Relaxed surfaces of Ni2PtCu2Al5 (P3m1)

Miller indices refer to the conventional cell with roughly a = 4.0 Å, c = 9.9 Å. A slab's termination, or an adsorbate's site, needn't be the most stable one. Unless it was free, the lattice is the bulk crystal's, which may come from another functional.

A (01-12) slab (15 Al, 6 Cu, 6 Ni and 3 Pt atoms), relaxed in r2SCAN with the first 10 atoms held:
30
Lattice="4.0367 0 0 0 12.2071 0 0 0 21.7702" pbc="T T F"
Cu 0 5.354 9.976
Al 2.018 11.422 10.001
Cu 2.018 6.91 10.31
Pt 0 0.746 10.353
Al 2.018 2.205 10.754
Al 0 8.097 10.902
Ni 0 3.341 11.383
Ni 2.018 9.402 11.412
Al 2.018 4.922 11.699
Al 0 10.889 11.795
Al 0 9.492 7.304
Cu 0 5.038 7.532
Pt 2.018 10.967 7.538
Al 0 0.232 7.738
Cu 2.018 3.691 7.731
Al 2.018 6.274 7.928
Ni 2.018 1.323 8.528
Ni 0 7.439 8.586
Al 0 2.892 8.876
Al 2.018 8.883 8.943
Al 0 1.24 12.831
Cu 2.018 7.426 12.81
Pt 2.018 2.718 13.247
Cu 0 8.922 13.2
Al 2.018 10.078 13.805
Al 0 6.574 13.879
Al 0 3.922 13.978
Ni 2.018 5.273 14.02
Ni 0 11.375 14.123
Al 2.018 0.486 14.403

A (01-12) slab (15 Al, 6 Cu, 6 Ni and 3 Pt atoms), relaxed in r2SCAN with the first 16 atoms held:
30
Lattice="4.0367 0 0 0 12.2071 0 0 0 21.7702" pbc="T T F"
Al 0 9.492 6.054
Cu 0 5.038 6.282
Pt 2.018 10.967 6.288
Al 0 0.232 6.488
Cu 2.018 3.691 6.481
Al 2.018 6.274 6.678
Ni 2.018 1.323 7.278
Ni 0 7.439 7.336
Al 0 2.892 7.626
Al 2.018 8.883 7.693
Cu 0 5.354 8.726
Al 2.018 11.422 8.751
Pt 0 0.746 9.103
Cu 2.018 6.91 9.06
Al 2.018 2.205 9.504
Al 0 8.097 9.652
Ni 2.018 9.422 10.118
Ni 0 3.352 10.172
Al 2.018 4.863 10.377
Al 0 10.866 10.492
Cu 2.018 7.436 11.535
Al 0 1.223 11.578
Cu 0 8.921 11.938
Pt 2.018 2.703 12.004
Al 2.018 10.075 12.525
Al 0 6.554 12.571
Al 0 3.908 12.74
Ni 2.018 5.264 12.707
Ni 0 11.358 12.847
Al 2.018 0.469 13.149

A (01-12) slab (15 Al, 6 Cu, 6 Ni and 3 Pt atoms), relaxed in r2SCAN with the first 15 atoms held:
30
Lattice="4.0367 0 0 0 12.2071 0 0 0 21.7702" pbc="T T F"
Al 2.018 0.486 6.117
Ni 0 11.375 6.397
Al 0 3.922 6.542
Ni 2.018 5.273 6.5
Al 0 6.574 6.641
Al 2.018 10.078 6.715
Pt 2.018 2.718 7.273
Cu 0 8.922 7.32
Al 0 1.24 7.689
Cu 2.018 7.426 7.71
Al 0 10.889 8.726
Al 2.018 4.922 8.821
Ni 0 3.341 9.138
Ni 2.018 9.402 9.108
Al 0 8.097 9.618
Al 2.018 2.188 9.737
Pt 0 0.714 10.195
Cu 2.018 6.91 10.217
Cu 0 5.415 10.382
Al 2.018 11.425 10.521
Al 0 2.899 11.617
Al 2.018 8.891 11.569
Ni 0 7.439 11.926
Ni 2.018 1.325 11.987
Al 2.018 6.303 12.616
Al 0 0.237 12.8
Cu 2.018 3.699 12.769
Cu 0 5.049 12.885
Pt 2.018 10.968 12.986
Al 0 9.492 13.212

A (01-12) slab with H added as an adsorbate (30 Al, 12 Cu, 1 H, 12 Ni and 6 Pt atoms), relaxed in r2SCAN with the first 30 atoms held:
61
Lattice="8.0735 0 0 0 12.2071 0 0 0 21.7702" pbc="T T F"
Al 2.018 0.486 6.117
Al 6.055 0.486 6.117
Ni 0 11.375 6.397
Ni 4.037 11.375 6.397
Al 0 3.922 6.542
Al 4.037 3.922 6.542
Ni 2.018 5.273 6.5
Ni 6.055 5.273 6.5
Al 0 6.574 6.641
Al 4.037 6.574 6.641
Al 2.018 10.078 6.715
Al 6.055 10.078 6.715
Pt 2.018 2.718 7.273
Pt 6.055 2.718 7.273
Cu 0 8.922 7.32
Cu 4.037 8.922 7.32
Al 0 1.24 7.689
Al 4.037 1.24 7.689
Cu 2.018 7.426 7.71
Cu 6.055 7.426 7.71
Al 0 10.889 8.726
Al 4.037 10.889 8.726
Al 2.018 4.922 8.821
Al 6.055 4.922 8.821
Ni 0 3.341 9.138
Ni 4.037 3.341 9.138
Ni 2.018 9.402 9.108
Ni 6.055 9.402 9.108
Al 0 8.097 9.618
Al 4.037 8.097 9.618
Al 2.019 2.193 9.738
Al 6.054 2.155 9.715
Pt 0.013 0.719 10.22
Pt 4.023 0.718 10.222
Cu 2.018 6.912 10.202
Cu 6.055 6.9 10.221
Cu 0.005 5.414 10.374
Cu 4.031 5.413 10.374
Al 2.018 11.411 10.536
Al 6.055 11.425 10.524
Al 4.072 2.921 11.596
Al 8.039 2.922 11.593
Al 2.02 8.867 11.576
Al 6.057 8.889 11.553
Ni 0.001 7.423 11.918
Ni 4.039 7.423 11.918
Ni 2.021 1.319 12.049
Ni 6.057 1.327 12.001
Al 2.02 6.243 12.57
Al 6.056 6.313 12.636
Al 4.047 0.18 12.769
Al 8.067 0.178 12.766
Cu 2.02 3.672 12.822
Cu 6.057 3.68 12.833
Cu 4.05 5.043 12.868
Cu 8.063 5.045 12.868
Pt 2.02 10.91 13.002
Pt 6.056 10.94 12.997
Al 4.05 9.449 13.221
Al 8.064 9.449 13.221
H 1.965 2.045 13.387

A (01-12) slab with H added as an adsorbate (30 Al, 12 Cu, 1 H, 12 Ni and 6 Pt atoms), relaxed in r2SCAN with the first 30 atoms held:
61
Lattice="8.0735 0 0 0 12.2071 0 0 0 21.7702" pbc="T T F"
Al 2.018 0.486 6.117
Al 6.055 0.486 6.117
Ni 0 11.375 6.397
Ni 4.037 11.375 6.397
Al 0 3.922 6.542
Al 4.037 3.922 6.542
Ni 2.018 5.273 6.5
Ni 6.055 5.273 6.5
Al 0 6.574 6.641
Al 4.037 6.574 6.641
Al 2.018 10.078 6.715
Al 6.055 10.078 6.715
Pt 2.018 2.718 7.273
Pt 6.055 2.718 7.273
Cu 0 8.922 7.32
Cu 4.037 8.922 7.32
Al 0 1.24 7.689
Al 4.037 1.24 7.689
Cu 2.018 7.426 7.71
Cu 6.055 7.426 7.71
Al 0 10.889 8.726
Al 4.037 10.889 8.726
Al 2.018 4.922 8.821
Al 6.055 4.922 8.821
Ni 0 3.341 9.138
Ni 4.037 3.341 9.138
Ni 2.018 9.402 9.108
Ni 6.055 9.402 9.108
Al 0 8.097 9.618
Al 4.037 8.097 9.618
Al 2.018 2.096 9.671
Al 6.055 2.206 9.74
Pt 4.051 0.714 10.203
Pt 8.06 0.714 10.203
Cu 6.055 6.931 10.216
Cu 4.11 5.411 10.431
Cu 8 5.411 10.431
Cu 2.018 6.806 10.397
Al 6.055 11.411 10.534
Al 2.018 11.466 10.511
Cu 2.018 4.165 11.197
Al 2.018 8.971 11.493
Al 6.055 8.885 11.608
Al 4.084 2.874 11.669
Al 8.026 2.874 11.669
Ni 6.055 1.333 11.998
Ni 2.018 1.381 11.96
Ni 4.044 7.466 11.957
Ni 8.066 7.466 11.957
Al 6.055 6.154 12.53
Al 4.038 0.263 12.82
Al 8.072 0.263 12.82
Cu 6.055 3.723 12.839
Cu 0.207 5.061 12.878
Cu 3.83 5.061 12.878
Al 2.018 6.719 12.933
Pt 2.018 11.02 12.972
Pt 6.055 10.98 13.002
Al 0.022 9.526 13.205
Al 4.015 9.526 13.205
H 2.018 5.129 13.621

A (01-12) slab with H added as an adsorbate (30 Al, 12 Cu, 1 H, 12 Ni and 6 Pt atoms), relaxed in r2SCAN with the first 32 atoms held:
61
Lattice="8.0735 0 0 0 12.2071 0 0 0 21.7702" pbc="T T F"
Al 0 9.492 6.054
Al 4.037 9.492 6.054
Cu 0 5.038 6.282
Cu 4.037 5.038 6.282
Pt 2.018 10.967 6.288
Pt 6.055 10.967 6.288
Al 0 0.232 6.488
Al 4.037 0.232 6.488
Cu 2.018 3.691 6.481
Cu 6.055 3.691 6.481
Al 2.018 6.274 6.678
Al 6.055 6.274 6.678
Ni 2.018 1.323 7.278
Ni 6.055 1.323 7.278
Ni 0 7.439 7.336
Ni 4.037 7.439 7.336
Al 0 2.892 7.626
Al 4.037 2.892 7.626
Al 2.018 8.883 7.693
Al 6.055 8.883 7.693
Cu 0 5.354 8.726
Cu 4.037 5.354 8.726
Al 2.018 11.422 8.751
Al 6.055 11.422 8.751
Pt 0 0.746 9.103
Pt 4.037 0.746 9.103
Cu 2.018 6.91 9.06
Cu 6.055 6.91 9.06
Al 2.018 2.205 9.504
Al 6.055 2.205 9.504
Al 0 8.097 9.652
Al 4.037 8.097 9.652
Ni 2.011 9.42 10.141
Ni 6.062 9.42 10.141
Ni 4.037 3.349 10.187
Ni 0 3.352 10.175
Al 2.02 4.857 10.379
Al 6.054 4.857 10.379
Al 0 10.863 10.473
Al 4.037 10.869 10.489
Cu 2.026 7.422 11.542
Cu 6.047 7.422 11.542
Al 0 1.206 11.571
Al 4.037 1.22 11.574
Pt 2.013 2.69 12.01
Pt 6.061 2.69 12.01
Cu 0 8.895 11.952
Cu 4.037 8.909 11.958
Al 0 6.493 12.519
Al 2.044 10.123 12.481
Al 6.029 10.123 12.481
Al 4.037 6.538 12.599
Al 4.037 3.894 12.742
Ni 2.019 5.248 12.705
Ni 6.055 5.248 12.705
Al 0 3.867 12.784
Ni 0 11.301 12.873
Ni 4.037 11.375 12.852
Al 2.011 0.481 13.161
Al 6.063 0.481 13.161
H 0 9.787 13.439

A (01-12) slab with H added as an adsorbate (30 Al, 12 Cu, 1 H, 12 Ni and 6 Pt atoms), relaxed in r2SCAN with the first 32 atoms held:
61
Lattice="8.0735 0 0 0 12.2071 0 0 0 21.7702" pbc="T T F"
Al 0 9.492 6.054
Al 4.037 9.492 6.054
Cu 0 5.038 6.282
Cu 4.037 5.038 6.282
Pt 2.018 10.967 6.288
Pt 6.055 10.967 6.288
Al 0 0.232 6.488
Al 4.037 0.232 6.488
Cu 2.018 3.691 6.481
Cu 6.055 3.691 6.481
Al 2.018 6.274 6.678
Al 6.055 6.274 6.678
Ni 2.018 1.323 7.278
Ni 6.055 1.323 7.278
Ni 0 7.439 7.336
Ni 4.037 7.439 7.336
Al 0 2.892 7.626
Al 4.037 2.892 7.626
Al 2.018 8.883 7.693
Al 6.055 8.883 7.693
Cu 0 5.354 8.726
Cu 4.037 5.354 8.726
Al 2.018 11.422 8.751
Al 6.055 11.422 8.751
Pt 0 0.746 9.103
Pt 4.037 0.746 9.103
Cu 2.018 6.91 9.06
Cu 6.055 6.91 9.06
Al 2.018 2.205 9.504
Al 6.055 2.205 9.504
Al 0 8.097 9.652
Al 4.037 8.097 9.652
Ni 2.018 9.411 10.103
Ni 6.059 9.414 10.111
Ni 4.037 3.35 10.182
Ni 0 3.355 10.17
Al 2.017 4.856 10.374
Al 6.056 4.857 10.376
Al -0.001 10.876 10.516
Al 4.045 10.859 10.478
Al 8.072 1.234 11.544
Cu 2.021 7.445 11.546
Cu 6.062 7.442 11.547
Al 4.026 1.224 11.581
Cu 4.05 8.927 11.937
Pt 2.013 2.694 12.017
Pt 6.054 2.697 12.015
Cu 0.003 8.932 11.953
Al 2.021 10.102 12.467
Al 6.075 10.11 12.502
Al 0.003 6.557 12.594
Al 4.039 6.557 12.592
Al 0 3.905 12.743
Al 4.035 3.908 12.746
Ni 2.019 5.269 12.697
Ni 6.057 5.268 12.703
Ni 4.033 11.363 12.843
Ni 0.014 11.432 12.959
Al 2.016 0.484 13.194
Al 6.045 0.479 13.15
H 0.501 0.073 14.182

A (01-12) slab with CH3 added as an adsorbate (30 Al, 1 C, 12 Cu, 3 H, 12 Ni and 6 Pt atoms), relaxed in r2SCAN with the first 30 atoms held:
64
Lattice="8.0735 0 0 0 12.2071 0 0 0 21.7702" pbc="T T F"
Al 2.018 0.486 6.117
Al 6.055 0.486 6.117
Ni 0 11.375 6.397
Ni 4.037 11.375 6.397
Al 0 3.922 6.542
Al 4.037 3.922 6.542
Ni 2.018 5.273 6.5
Ni 6.055 5.273 6.5
Al 0 6.574 6.641
Al 4.037 6.574 6.641
Al 2.018 10.078 6.715
Al 6.055 10.078 6.715
Pt 2.018 2.718 7.273
Pt 6.055 2.718 7.273
Cu 0 8.922 7.32
Cu 4.037 8.922 7.32
Al 0 1.24 7.689
Al 4.037 1.24 7.689
Cu 2.018 7.426 7.71
Cu 6.055 7.426 7.71
Al 0 10.889 8.726
Al 4.037 10.889 8.726
Al 2.018 4.922 8.821
Al 6.055 4.922 8.821
Ni 0 3.341 9.138
Ni 4.037 3.341 9.138
Ni 2.018 9.402 9.108
Ni 6.055 9.402 9.108
Al 0 8.097 9.618
Al 4.037 8.097 9.618
Al 2.02 2.13 9.692
Al 6.059 2.205 9.746
Pt 4.047 0.715 10.202
Pt 8.07 0.716 10.205
Cu 6.056 6.935 10.21
Cu 4.092 5.46 10.315
Cu 2.001 6.803 10.417
Cu 7.985 5.394 10.469
Al 6.058 11.421 10.528
Al 2.02 11.45 10.527
Cu 2.039 4.263 11.276
Al 2.025 8.939 11.539
Al 6.044 8.894 11.59
Al 4.07 2.858 11.665
Al 8.064 2.885 11.655
Ni 0.006 7.481 11.921
Ni 6.061 1.337 12.008
Ni 2.021 1.367 11.969
Ni 4.035 7.455 11.96
Al 6.102 6.227 12.556
Cu 3.99 5.068 12.709
Al 0.001 0.255 12.819
Al 4.04 0.253 12.817
Cu 6.08 3.731 12.792
Cu 0.15 5.047 12.914
Al 2.034 6.611 13.003
Pt 2.022 11.009 12.993
Pt 6.053 10.978 12.995
Al 0.009 9.524 13.196
Al 4.025 9.511 13.218
C 1.561 5.694 14.755
H 0.681 5.033 14.874
H 2.413 5.111 15.11
H 1.379 6.52 15.449

A (01-12) slab (30 Al, 12 Cu, 12 Ni and 6 Pt atoms), relaxed in r2SCAN with the first 30 atoms held:
60
Lattice="8.0735 0 0 0 12.2071 0 0 0 21.7702" pbc="T T F"
Al 2.018 0.486 6.117
Al 6.055 0.486 6.117
Ni 0 11.375 6.397
Ni 4.037 11.375 6.397
Al 0 3.922 6.542
Al 4.037 3.922 6.542
Ni 2.018 5.273 6.5
Ni 6.055 5.273 6.5
Al 0 6.574 6.641
Al 4.037 6.574 6.641
Al 2.018 10.078 6.715
Al 6.055 10.078 6.715
Pt 2.018 2.718 7.273
Pt 6.055 2.718 7.273
Cu 0 8.922 7.32
Cu 4.037 8.922 7.32
Al 0 1.24 7.689
Al 4.037 1.24 7.689
Cu 2.018 7.426 7.71
Cu 6.055 7.426 7.71
Al 0 10.889 8.726
Al 4.037 10.889 8.726
Al 2.018 4.922 8.821
Al 6.055 4.922 8.821
Ni 0 3.341 9.138
Ni 4.037 3.341 9.138
Ni 2.018 9.402 9.108
Ni 6.055 9.402 9.108
Al 0 8.097 9.618
Al 4.037 8.097 9.618
Al 2.018 2.13 9.692
Al 6.055 2.198 9.742
Pt 4.042 0.714 10.201
Pt 8.067 0.715 10.201
Cu 6.054 6.924 10.233
Cu 4.083 5.444 10.343
Cu 8.025 5.45 10.342
Cu 2.018 6.856 10.313
Al 6.055 11.419 10.527
Al 2.017 11.451 10.521
Cu 2.017 4.259 11.306
Al 2.016 8.948 11.524
Al 6.05 8.894 11.594
Al 4.063 2.867 11.658
Al 8.047 2.864 11.664
Ni 6.054 1.335 12.006
Ni 2.019 1.364 11.967
Ni 4.036 7.462 11.952
Ni 8.068 7.462 11.954
Al 6.051 6.245 12.612
Al 4.039 0.255 12.822
Al 8.07 0.259 12.825
Cu 6.054 3.75 12.757
Cu 0.099 5.064 12.778
Cu 3.93 5.062 12.783
Al 2.016 6.564 12.826
Pt 2.016 11.013 12.981
Pt 6.054 10.98 12.992
Al 0.014 9.523 13.21
Al 4.018 9.523 13.208

A (01-12) slab with H added as an adsorbate (30 Al, 12 Cu, 1 H, 12 Ni and 6 Pt atoms), relaxed in r2SCAN with the first 30 atoms held:
61
Lattice="8.0735 0 0 0 12.2071 0 0 0 21.7702" pbc="T T F"
Al 2.018 0.486 6.117
Al 6.055 0.486 6.117
Ni 0 11.375 6.397
Ni 4.037 11.375 6.397
Al 0 3.922 6.542
Al 4.037 3.922 6.542
Ni 2.018 5.273 6.5
Ni 6.055 5.273 6.5
Al 0 6.574 6.641
Al 4.037 6.574 6.641
Al 2.018 10.078 6.715
Al 6.055 10.078 6.715
Pt 2.018 2.718 7.273
Pt 6.055 2.718 7.273
Cu 0 8.922 7.32
Cu 4.037 8.922 7.32
Al 0 1.24 7.689
Al 4.037 1.24 7.689
Cu 2.018 7.426 7.71
Cu 6.055 7.426 7.71
Al 0 10.889 8.726
Al 4.037 10.889 8.726
Al 2.018 4.922 8.821
Al 6.055 4.922 8.821
Ni 0 3.341 9.138
Ni 4.037 3.341 9.138
Ni 2.018 9.402 9.108
Ni 6.055 9.402 9.108
Al 0 8.097 9.618
Al 4.037 8.097 9.618
Al 2.019 2.12 9.691
Al 6.055 2.196 9.741
Pt 4.056 0.72 10.224
Pt 8.055 0.72 10.222
Cu 6.055 6.923 10.216
Cu 4.088 5.444 10.341
Cu 8.023 5.444 10.341
Cu 2.018 6.85 10.309
Al 2.018 11.444 10.522
Al 6.055 11.407 10.54
Cu 2.019 4.28 11.302
Al 2.018 8.938 11.513
Al 4.04 2.877 11.649
Al 8.071 2.878 11.645
Al 6.055 8.868 11.595
Ni 4.04 7.445 11.946
Ni 8.071 7.444 11.946
Ni 2.016 1.35 11.974
Ni 6.053 1.338 12.078
Al 6.056 6.182 12.559
Al 0.006 0.186 12.779
Al 4.029 0.188 12.782
Cu 6.055 3.708 12.833
Cu 0.104 5.05 12.784
Cu 3.934 5.052 12.784
Al 2.019 6.552 12.829
Pt 6.055 10.922 13.005
Pt 2.018 10.976 12.996
Al 0.023 9.476 13.219
Al 4.012 9.476 13.219
H 6.096 2.07 13.412

A (01-12) slab with H added as an adsorbate (30 Al, 12 Cu, 1 H, 12 Ni and 6 Pt atoms), relaxed in r2SCAN with the first 30 atoms held:
61
Lattice="8.0735 0 0 0 12.2071 0 0 0 21.7702" pbc="T T F"
Al 2.018 0.486 6.117
Al 6.055 0.486 6.117
Ni 0 11.375 6.397
Ni 4.037 11.375 6.397
Al 0 3.922 6.542
Al 4.037 3.922 6.542
Ni 2.018 5.273 6.5
Ni 6.055 5.273 6.5
Al 0 6.574 6.641
Al 4.037 6.574 6.641
Al 2.018 10.078 6.715
Al 6.055 10.078 6.715
Pt 2.018 2.718 7.273
Pt 6.055 2.718 7.273
Cu 0 8.922 7.32
Cu 4.037 8.922 7.32
Al 0 1.24 7.689
Al 4.037 1.24 7.689
Cu 2.018 7.426 7.71
Cu 6.055 7.426 7.71
Al 0 10.889 8.726
Al 4.037 10.889 8.726
Al 2.018 4.922 8.821
Al 6.055 4.922 8.821
Ni 0 3.341 9.138
Ni 4.037 3.341 9.138
Ni 2.018 9.402 9.108
Ni 6.055 9.402 9.108
Al 0 8.097 9.618
Al 4.037 8.097 9.618
Al 2.014 2.143 9.702
Al 6.046 2.181 9.736
Pt 4.017 0.722 10.233
Pt 8.065 0.715 10.201
Cu 6.059 6.92 10.229
Cu 4.087 5.448 10.347
Cu 8.031 5.442 10.35
Cu 2.02 6.86 10.293
Al 2.007 11.432 10.521
Al 6.046 11.423 10.522
Cu 2.035 4.281 11.308
Al 2.035 8.925 11.523
Al 6.074 8.896 11.575
Al 4.077 2.87 11.674
Al 8.07 2.862 11.669
Ni 4.056 7.457 11.948
Ni 2.026 1.331 12.013
Ni 6.07 1.329 12.006
Ni 0.01 7.455 11.95
Al 6.068 6.249 12.606
Al 0.019 0.224 12.784
Al 4.071 0.191 12.779
Cu 6.079 3.739 12.77
Cu 0.1 5.064 12.79
Cu 3.968 5.057 12.797
Al 2.036 6.525 12.8
Pt 2.042 10.939 12.992
Pt 6.09 10.963 12.999
Al 0.023 9.486 13.226
Al 4.067 9.492 13.221
H 1.242 1.708 13.26
